Relaxed structures from a DFT study of HI adsorbed on Si-terminated MnP-type RhSi(011) (axes b < a < c)

They can include metastable forms and reference structures, such as a clean host or a free molecule. Learned potentials proposed many of the starting structures, and made any amorphous part.

A slab (HIRh48Si48), relaxed in rev-vdW-DF2 with the first 48 atoms held:
98
Lattice="13.2151 0 0 -5.5688 11.9845 0 0 0 25" pbc="T T F"
Si 12.645 1.027 6
Si 5.431 1.414 6
Si 7.949 4.023 6
Si 0.735 4.41 6
Si 3.253 7.019 6
Si 9.255 7.406 6
Si -1.443 10.016 6
Si 4.559 10.403 6
Rh 10.353 0.718 6.726
Rh 1.421 2.201 6.726
Rh 5.657 3.714 6.726
Rh 9.94 5.197 6.726
Rh 0.961 6.71 6.726
Rh 5.244 8.194 6.726
Rh -3.735 9.707 6.726
Rh 0.548 11.19 6.726
Rh 3.475 0.243 6.992
Rh 7.711 1.756 6.992
Rh -1.221 3.239 6.992
Rh 3.015 4.752 6.992
Rh 7.298 6.235 6.992
Rh -1.681 7.748 6.992
Rh 2.602 9.231 6.992
Rh 6.838 10.744 6.992
Si 3.701 2.543 7.718
Si 9.702 2.93 7.718
Si -0.995 5.539 7.718
Si 5.006 5.926 7.718
Si 7.524 8.535 7.718
Si 0.31 8.922 7.718
Si 2.828 11.531 7.718
Si -4.386 11.918 7.718
Si 0.161 2.173 8.795
Si 6.162 2.559 8.795
Si 8.68 5.169 8.795
Si 1.466 5.556 8.795
Si 3.984 8.165 8.795
Si -3.23 8.552 8.795
Si -0.712 11.161 8.795
Si 5.289 11.548 8.795
Rh 6.848 0.35 9.521
Rh 11.084 1.863 9.521
Rh 2.152 3.346 9.521
Rh 6.388 4.859 9.521
Rh -2.544 6.343 9.521
Rh 1.692 7.856 9.521
Rh 5.975 9.339 9.521
Rh -3.004 10.852 9.521
Rh 4.22 1.395 9.73
Rh 8.445 2.914 9.734
Rh -0.474 4.393 9.733
Rh 3.746 5.917 9.732
Rh 8.046 7.388 9.728
Rh -0.951 8.912 9.732
Rh 3.346 10.381 9.728
Rh 7.57 11.909 9.731
Si 9.138 0.686 10.527
Si 1.929 1.086 10.483
Si 4.429 3.704 10.483
Si 10.447 4.081 10.481
Si -0.267 6.702 10.486
Si 5.752 7.078 10.476
Si 8.258 9.697 10.48
Si 1.053 10.076 10.483
Si 4.739 9.478 11.646
Si 5.619 0.478 11.659
Si 11.702 0.811 11.653
Si 0.923 3.476 11.664
Si 7.014 3.795 11.659
Si 9.446 6.475 11.66
Si 2.313 6.8 11.661
Si -2.375 9.798 11.664
Rh 3.319 0.184 12.269
Rh 7.721 1.588 12.276
Rh -1.379 3.18 12.273
Rh 3.02 4.59 12.265
Rh 7.141 6.173 12.256
Rh -1.675 7.589 12.273
Rh 2.445 9.174 12.259
Rh 6.839 10.582 12.263
Rh 0.716 1.18 12.5
Rh 5.02 2.651 12.508
Rh 9.237 4.187 12.503
Rh 0.326 5.652 12.51
Rh 4.54 7.176 12.493
Rh 8.844 8.646 12.507
Rh -0.151 10.169 12.508
Rh 4.166 11.645 12.63
Si 9.933 1.995 13.047
Si 2.714 2.358 13.043
Si 5.247 4.961 13.039
Si -1.979 5.359 13.042
Si 6.54 8.343 13.029
Si -4.144 10.954 13.043
Si 1.833 11.352 13.048
Si 0.553 7.959 13.056
I 5.134 10.88 15.276
H 4.001 11.259 16.437

A slab (HIRh48Si48), relaxed in rev-vdW-DF2 with the first 48 atoms held:
98
Lattice="13.2151 0 0 -5.5688 11.9845 0 0 0 25" pbc="T T F"
Si 12.645 1.027 6
Si 5.431 1.414 6
Si 7.949 4.023 6
Si 0.735 4.41 6
Si 3.253 7.019 6
Si 9.255 7.406 6
Si -1.443 10.016 6
Si 4.559 10.403 6
Rh 10.353 0.718 6.726
Rh 1.421 2.201 6.726
Rh 5.657 3.714 6.726
Rh 9.94 5.197 6.726
Rh 0.961 6.71 6.726
Rh 5.244 8.194 6.726
Rh -3.735 9.707 6.726
Rh 0.548 11.19 6.726
Rh 3.475 0.243 6.992
Rh 7.711 1.756 6.992
Rh -1.221 3.239 6.992
Rh 3.015 4.752 6.992
Rh 7.298 6.235 6.992
Rh -1.681 7.748 6.992
Rh 2.602 9.231 6.992
Rh 6.838 10.744 6.992
Si 3.701 2.543 7.718
Si 9.702 2.93 7.718
Si -0.995 5.539 7.718
Si 5.006 5.926 7.718
Si 7.524 8.535 7.718
Si 0.31 8.922 7.718
Si 2.828 11.531 7.718
Si -4.386 11.918 7.718
Si 0.161 2.173 8.795
Si 6.162 2.559 8.795
Si 8.68 5.169 8.795
Si 1.466 5.556 8.795
Si 3.984 8.165 8.795
Si -3.23 8.552 8.795
Si -0.712 11.161 8.795
Si 5.289 11.548 8.795
Rh 6.848 0.35 9.521
Rh 11.084 1.863 9.521
Rh 2.152 3.346 9.521
Rh 6.388 4.859 9.521
Rh -2.544 6.343 9.521
Rh 1.692 7.856 9.521
Rh 5.975 9.339 9.521
Rh -3.004 10.852 9.521
Rh 4.216 1.396 9.734
Rh 8.442 2.919 9.728
Rh -0.473 4.393 9.732
Rh 3.747 5.916 9.733
Rh 8.046 7.387 9.732
Rh -0.949 8.909 9.73
Rh 3.351 10.384 9.732
Rh 7.567 11.903 9.727
Si 9.127 0.709 10.476
Si 1.903 1.085 10.527
Si 4.431 3.703 10.481
Si 10.447 4.085 10.48
Si -0.265 6.702 10.483
Si 5.755 7.076 10.486
Si 8.257 9.695 10.483
Si 1.056 10.072 10.483
Si 11.731 0.801 11.646
Si 5.618 0.47 11.659
Si 0.937 3.463 11.653
Si 7.024 3.804 11.66
Si 9.45 6.469 11.664
Si 2.327 6.796 11.664
Si 4.756 9.457 11.661
Si -2.371 9.791 11.659
Rh 3.319 0.18 12.276
Rh 7.721 1.586 12.256
Rh -1.369 3.171 12.263
Rh 3.028 4.583 12.273
Rh 7.152 6.173 12.273
Rh -1.669 7.582 12.269
Rh 2.453 9.167 12.265
Rh 6.852 10.577 12.259
Rh 5.037 2.65 12.503
Rh 9.247 4.173 12.507
Rh 0.332 5.64 12.5
Rh 4.552 7.171 12.51
Rh 8.849 8.642 12.508
Rh -0.147 10.163 12.507
Rh 4.159 11.635 12.492
Rh 0.722 1.194 12.63
Si 9.943 1.956 13.029
Si 2.756 2.358 13.047
Si 5.257 4.958 13.042
Si -1.972 5.352 13.043
Si 0.558 7.949 13.043
Si -4.129 10.94 13.048
Si 1.852 11.343 13.039
Si 6.549 8.349 13.056
I -0.381 1.752 15.278
H 0.441 0.884 16.439

A slab (HIRh48Si48), relaxed in rev-vdW-DF2 with the first 48 atoms held:
98
Lattice="13.2151 0 0 -5.5688 11.9845 0 0 0 25" pbc="T T F"
Si 12.645 1.027 6
Si 5.431 1.414 6
Si 7.949 4.023 6
Si 0.735 4.41 6
Si 3.253 7.019 6
Si 9.255 7.406 6
Si -1.443 10.016 6
Si 4.559 10.403 6
Rh 10.353 0.718 6.726
Rh 1.421 2.201 6.726
Rh 5.657 3.714 6.726
Rh 9.94 5.197 6.726
Rh 0.961 6.71 6.726
Rh 5.244 8.194 6.726
Rh -3.735 9.707 6.726
Rh 0.548 11.19 6.726
Rh 3.475 0.243 6.992
Rh 7.711 1.756 6.992
Rh -1.221 3.239 6.992
Rh 3.015 4.752 6.992
Rh 7.298 6.235 6.992
Rh -1.681 7.748 6.992
Rh 2.602 9.231 6.992
Rh 6.838 10.744 6.992
Si 3.701 2.543 7.718
Si 9.702 2.93 7.718
Si -0.995 5.539 7.718
Si 5.006 5.926 7.718
Si 7.524 8.535 7.718
Si 0.31 8.922 7.718
Si 2.828 11.531 7.718
Si -4.386 11.918 7.718
Si 0.161 2.173 8.795
Si 6.162 2.559 8.795
Si 8.68 5.169 8.795
Si 1.466 5.556 8.795
Si 3.984 8.165 8.795
Si -3.23 8.552 8.795
Si -0.712 11.161 8.795
Si 5.289 11.548 8.795
Rh 6.848 0.35 9.521
Rh 11.084 1.863 9.521
Rh 2.152 3.346 9.521
Rh 6.388 4.859 9.521
Rh -2.544 6.343 9.521
Rh 1.692 7.856 9.521
Rh 5.975 9.339 9.521
Rh -3.004 10.852 9.521
Rh 4.222 1.397 9.73
Rh 8.441 2.92 9.732
Rh -0.476 4.389 9.731
Rh 3.746 5.918 9.728
Rh 8.042 7.388 9.729
Rh -0.947 8.907 9.734
Rh 3.35 10.385 9.734
Rh 7.569 11.91 9.733
Si 9.126 0.71 10.486
Si 1.929 1.084 10.479
Si 4.434 3.706 10.483
Si 10.446 4.082 10.481
Si -0.252 6.68 10.527
Si 5.751 7.079 10.484
Si 8.252 9.697 10.484
Si 1.055 10.073 10.482
Si 0.923 3.488 11.645
Si 5.623 0.483 11.662
Si 11.708 0.812 11.663
Si 7.015 3.806 11.663
Si 9.439 6.475 11.652
Si 2.311 6.801 11.659
Si 4.747 9.469 11.665
Si -2.378 9.79 11.658
Rh 3.319 0.181 12.261
Rh 7.719 1.597 12.273
Rh -1.373 3.184 12.271
Rh 3.029 4.593 12.26
Rh 7.143 6.177 12.267
Rh -1.672 7.583 12.273
Rh 2.445 9.171 12.274
Rh 6.844 10.586 12.267
Rh 0.719 1.189 12.502
Rh 5.025 2.656 12.511
Rh 9.239 4.176 12.503
Rh 4.541 7.174 12.505
Rh 8.842 8.646 12.509
Rh -0.155 10.178 12.502
Rh 4.151 11.646 12.51
Rh 0.343 5.649 12.627
Si 2.723 2.352 13.02
Si 5.253 4.963 13.05
Si -2.002 5.368 13.034
Si 0.541 7.983 13.05
Si 6.538 8.353 13.043
Si -4.144 10.955 13.04
Si 1.845 11.351 13.042
Si 9.945 1.968 13.056
I 0.737 4.679 15.391
H 2.053 5.505 15.931

A slab (HIRh48Si48), relaxed in rev-vdW-DF2 with the first 48 atoms held:
98
Lattice="13.2151 0 0 -5.5688 11.9845 0 0 0 25" pbc="T T F"
Si 12.645 1.027 6
Si 5.431 1.414 6
Si 7.949 4.023 6
Si 0.735 4.41 6
Si 3.253 7.019 6
Si 9.255 7.406 6
Si -1.443 10.016 6
Si 4.559 10.403 6
Rh 10.353 0.718 6.726
Rh 1.421 2.201 6.726
Rh 5.657 3.714 6.726
Rh 9.94 5.197 6.726
Rh 0.961 6.71 6.726
Rh 5.244 8.194 6.726
Rh -3.735 9.707 6.726
Rh 0.548 11.19 6.726
Rh 3.475 0.243 6.992
Rh 7.711 1.756 6.992
Rh -1.221 3.239 6.992
Rh 3.015 4.752 6.992
Rh 7.298 6.235 6.992
Rh -1.681 7.748 6.992
Rh 2.602 9.231 6.992
Rh 6.838 10.744 6.992
Si 3.701 2.543 7.718
Si 9.702 2.93 7.718
Si -0.995 5.539 7.718
Si 5.006 5.926 7.718
Si 7.524 8.535 7.718
Si 0.31 8.922 7.718
Si 2.828 11.531 7.718
Si -4.386 11.918 7.718
Si 0.161 2.173 8.795
Si 6.162 2.559 8.795
Si 8.68 5.169 8.795
Si 1.466 5.556 8.795
Si 3.984 8.165 8.795
Si -3.23 8.552 8.795
Si -0.712 11.161 8.795
Si 5.289 11.548 8.795
Rh 6.848 0.35 9.521
Rh 11.084 1.863 9.521
Rh 2.152 3.346 9.521
Rh 6.388 4.859 9.521
Rh -2.544 6.343 9.521
Rh 1.692 7.856 9.521
Rh 5.975 9.339 9.521
Rh -3.004 10.852 9.521
Rh 4.219 1.392 9.727
Rh 8.443 2.92 9.731
Rh -0.476 4.391 9.73
Rh 3.749 5.91 9.734
Rh 8.046 7.389 9.733
Rh -0.95 8.913 9.732
Rh 3.35 10.384 9.728
Rh 7.568 11.908 9.732
Si 9.13 0.709 10.48
Si 1.926 1.087 10.482
Si 4.441 3.682 10.526
Si 10.448 4.082 10.483
Si -0.266 6.7 10.483
Si 5.751 7.077 10.481
Si 8.252 9.699 10.486
Si 1.056 10.074 10.476
Si 5.612 0.489 11.646
Si 11.713 0.81 11.664
Si 0.923 3.474 11.659
Si 7.006 3.807 11.654
Si 9.443 6.472 11.664
Si 2.318 6.792 11.659
Si 4.75 9.471 11.66
Si -2.382 9.796 11.661
Rh 3.318 0.185 12.258
Rh 7.712 1.593 12.263
Rh -1.377 3.18 12.27
Rh 3.025 4.585 12.276
Rh 7.141 6.177 12.273
Rh -1.676 7.586 12.266
Rh 2.445 9.169 12.257
Rh 6.845 10.585 12.273
Rh 0.722 1.181 12.508
Rh 9.235 4.176 12.501
Rh 0.324 5.647 12.508
Rh 4.541 7.183 12.503
Rh 8.845 8.649 12.51
Rh -0.156 10.173 12.493
Rh 4.148 11.642 12.507
Rh 5.038 2.656 12.628
Si 9.944 1.965 13.043
Si 2.706 2.364 13.047
Si 5.237 4.991 13.045
Si -1.981 5.354 13.044
Si 0.551 7.957 13.039
Si 6.541 8.355 13.042
Si 1.844 11.339 13.03
Si -4.143 10.955 13.055
I 6.006 1.896 15.277
H 4.875 2.278 16.44

A slab (HIRh48Si48), relaxed in rev-vdW-DF2 with the first 48 atoms held:
98
Lattice="13.2151 0 0 -5.5688 11.9845 0 0 0 25" pbc="T T F"
Si 12.645 1.027 6
Si 5.431 1.414 6
Si 7.949 4.023 6
Si 0.735 4.41 6
Si 3.253 7.019 6
Si 9.255 7.406 6
Si -1.443 10.016 6
Si 4.559 10.403 6
Rh 10.353 0.718 6.726
Rh 1.421 2.201 6.726
Rh 5.657 3.714 6.726
Rh 9.94 5.197 6.726
Rh 0.961 6.71 6.726
Rh 5.244 8.194 6.726
Rh -3.735 9.707 6.726
Rh 0.548 11.19 6.726
Rh 3.475 0.243 6.992
Rh 7.711 1.756 6.992
Rh -1.221 3.239 6.992
Rh 3.015 4.752 6.992
Rh 7.298 6.235 6.992
Rh -1.681 7.748 6.992
Rh 2.602 9.231 6.992
Rh 6.838 10.744 6.992
Si 3.701 2.543 7.718
Si 9.702 2.93 7.718
Si -0.995 5.539 7.718
Si 5.006 5.926 7.718
Si 7.524 8.535 7.718
Si 0.31 8.922 7.718
Si 2.828 11.531 7.718
Si -4.386 11.918 7.718
Si 0.161 2.173 8.795
Si 6.162 2.559 8.795
Si 8.68 5.169 8.795
Si 1.466 5.556 8.795
Si 3.984 8.165 8.795
Si -3.23 8.552 8.795
Si -0.712 11.161 8.795
Si 5.289 11.548 8.795
Rh 6.848 0.35 9.521
Rh 11.084 1.863 9.521
Rh 2.152 3.346 9.521
Rh 6.388 4.859 9.521
Rh -2.544 6.343 9.521
Rh 1.692 7.856 9.521
Rh 5.975 9.339 9.521
Rh -3.004 10.852 9.521
Rh 4.229 1.394 9.729
Rh 8.444 2.92 9.721
Rh -0.474 4.392 9.738
Rh 3.746 5.918 9.735
Rh 8.046 7.385 9.725
Rh -0.952 8.913 9.731
Rh 3.355 10.393 9.74
Rh 7.567 11.898 9.753
Si 9.129 0.709 10.474
Si 1.938 1.086 10.474
Si 4.431 3.701 10.479
Si 10.448 4.079 10.492
Si -0.267 6.704 10.49
Si 5.757 7.069 10.469
Si 8.26 9.686 10.474
Si 1.062 10.076 10.492
Si 11.704 0.828 11.64
Si 4.718 9.435 11.629
Si 5.66 0.43 11.693
Si 0.919 3.473 11.669
Si 7.025 3.772 11.656
Si 9.443 6.465 11.666
Si 2.307 6.797 11.669
Si -2.386 9.784 11.665
Rh 7.744 1.563 12.219
Rh 7.142 6.15 12.245
Rh 3.321 0.17 12.251
Rh -1.38 3.168 12.286
Rh 3.024 4.577 12.26
Rh -1.685 7.578 12.27
Rh 2.43 9.163 12.258
Rh 6.768 10.589 12.342
Rh 0.72 1.173 12.483
Rh 5.03 2.624 12.489
Rh 9.242 4.167 12.51
Rh 0.322 5.646 12.508
Rh 4.542 7.152 12.486
Rh 8.815 8.65 12.505
Rh -0.166 10.15 12.475
Rh 4.151 11.606 12.553
Si 2.723 2.344 13.027
Si 5.253 4.931 13.034
Si -1.982 5.348 13.05
Si 6.532 8.309 13.034
Si -4.155 10.95 13.032
Si 9.926 1.947 13.078
Si 0.552 7.956 13.071
Si 1.835 11.33 13.266
H 5.592 11.075 13.543
I 1.331 11.543 15.707
